Relaxed surfaces of CsLaZnTe3 (Cmcm)

Miller indices refer to the conventional cell with roughly a = 4.5 Å, b = 16.7 Å, c = 12.1 Å. A slab's termination, or an adsorbate's site, needn't be the most stable one. Unless it was free, the lattice is the bulk crystal's, which may come from another functional.

A (010) slab (4 Cs, 4 La, 12 Te and 4 Zn atoms), relaxed in r2SCAN+rVV10:
24
Lattice="4.5476 0 0 0 12.1382 0 0 0 33.2579" pbc="T T F"
Cs 0 3.035 8.521
Te 2.274 0.81 10.381
Te 2.274 5.259 10.381
Te 0 9.104 11.436
Zn 2.274 3.035 11.823
La 0 6.129 12.507
La 0 12.079 12.507
Zn 2.274 9.104 13.065
Te 0 3.035 13.415
Te 2.274 6.91 14.598
Te 2.274 11.297 14.598
Cs 2.274 3.035 16.475
Cs 0 9.104 16.783
Te 0 0.841 18.659
Te 0 5.228 18.659
Te 2.274 9.104 19.842
Zn 0 3.035 20.193
La 2.274 0.059 20.751
La 2.274 6.01 20.751
Zn 0 9.104 21.435
Te 2.274 3.035 21.822
Te 0 6.879 22.877
Te 0 11.328 22.877
Cs 2.274 9.104 24.737

A (130) slab (6 Cs, 6 La, 18 Te and 6 Zn atoms), relaxed in r2SCAN+rVV10:
36
Lattice="10.7458 0 0 0 12.1382 0 0 0 26.0489" pbc="T T F"
Cs 0.448 3.035 8.644
Zn 6.928 3.035 8.798
Te 8.079 0.78 8.882
Te 8.079 5.289 8.882
Te 4.268 3.035 9.113
Cs 9.658 9.104 9.836
La 5.205 0.032 9.866
La 5.205 6.037 9.866
Te 2.106 6.851 9.897
Te 2.106 11.356 9.897
Te 5.786 9.104 10.178
Zn 3.154 9.104 10.797
Zn 4.059 3.035 11.864
Cs 8.366 3.035 12.218
Te 1.38 3.035 12.402
Te 5.208 0.862 12.874
Te 5.208 5.207 12.874
La 2.085 0 13.024
La 2.085 6.069 13.024
Te 9.708 6.931 13.175
Te 9.708 11.276 13.175
Te 2.791 9.104 13.646
Cs 6.55 9.104 13.83
Zn 0.111 9.104 14.185
Zn 1.017 3.035 15.252
Te 9.13 3.035 15.87
Te 2.065 0.782 16.152
Cs 5.259 3.035 16.213
Te 2.065 5.287 16.152
La 9.711 6.102 16.182
La 9.711 12.106 16.182
Te 10.649 9.104 16.936
Te 6.838 6.849 17.166
Te 6.838 11.358 17.166
Zn 7.988 9.104 17.251
Cs 3.723 9.104 17.405

A (041) slab (6 Cs, 6 La, 18 Te and 6 Zn atoms), relaxed in r2SCAN+rVV10 with the first 20 atoms held:
36
Lattice="4.5476 0 0 2.2738 25.657 0 0 0 31.5456" pbc="T T F"
Te 2.274 1.089 13.008
Te 2.274 22.726 13.149
La 2.274 19.546 13.229
Te 2.274 16.366 13.308
Te 4.548 12.346 13.449
Cs 4.548 3.89 14.339
Te 4.548 8.145 14.886
Zn 4.548 16.897 14.861
La 2.274 13.803 15.193
Zn 4.548 10.71 15.525
Te 4.548 19.462 15.499
Cs 4.548 23.717 16.046
Te 4.548 15.261 16.936
Te 2.274 11.241 17.077
Te 2.274 4.881 17.236
La 2.274 8.061 17.157
Te 4.548 0.861 17.378
Cs 2.274 18.062 18.267
Zn 4.548 5.412 18.789
Te 2.274 22.317 18.814
Cs 2.274 21.286 8.468
Te 4.548 24.022 9.547
Te 4.548 19.753 10.902
La 2.274 25.314 11.486
Zn 4.548 22.283 11.59
Cs 2.274 9.706 12.401
La 2.274 2.191 19.15
Te 4.548 7.986 19.406
Zn 2.274 24.863 19.544
Te 4.548 3.791 20.837
La 4.548 22.182 21.128
Te 4.548 25.402 21.07
Te 4.548 18.801 21.256
Cs 2.274 6.476 21.978
Zn 2.274 19.767 22.19
Te 2.274 22.032 23.338

A (011) slab (6 Cs, 6 La, 18 Te and 6 Zn atoms), relaxed in r2SCAN+rVV10:
36
Lattice="4.5476 0 0 0 20.5693 0 0 0 31.8903" pbc="T T F"
Zn 0 0.715 8.699
Te 2.274 2.056 8.839
Te 0 18.792 9.26
Te 2.274 7.558 10.45
Cs 0 4.425 11.011
La 0 9.778 11.098
La 2.274 20.136 11.064
Cs 0 14.899 11.348
Te 2.274 11.897 11.392
Te 2.274 17.552 12.936
Te 0 0.798 13.005
Zn 2.274 7.425 13.068
Zn 0 18.877 13.896
Te 0 8.776 14.039
Te 2.274 4.979 14.061
Te 0 14.341 15.349
Cs 2.274 11.291 15.758
La 0 6.244 15.945
La 2.274 16.528 15.945
Cs 2.274 1.196 16.132
Te 0 18.715 16.541
Te 2.274 7.508 17.829
Te 0 3.711 17.851
Zn 0 14.18 17.995
Zn 2.274 5.062 18.822
Te 0 11.69 18.885
Te 2.274 15.505 18.955
Te 2.274 0.59 20.498
Cs 0 18.157 20.543
La 0 2.709 20.792
La 2.274 12.92 20.826
Cs 0 8.062 20.879
Te 2.274 4.929 21.441
Te 0 14.264 22.63
Te 2.274 10.431 23.052
Zn 0 11.772 23.191
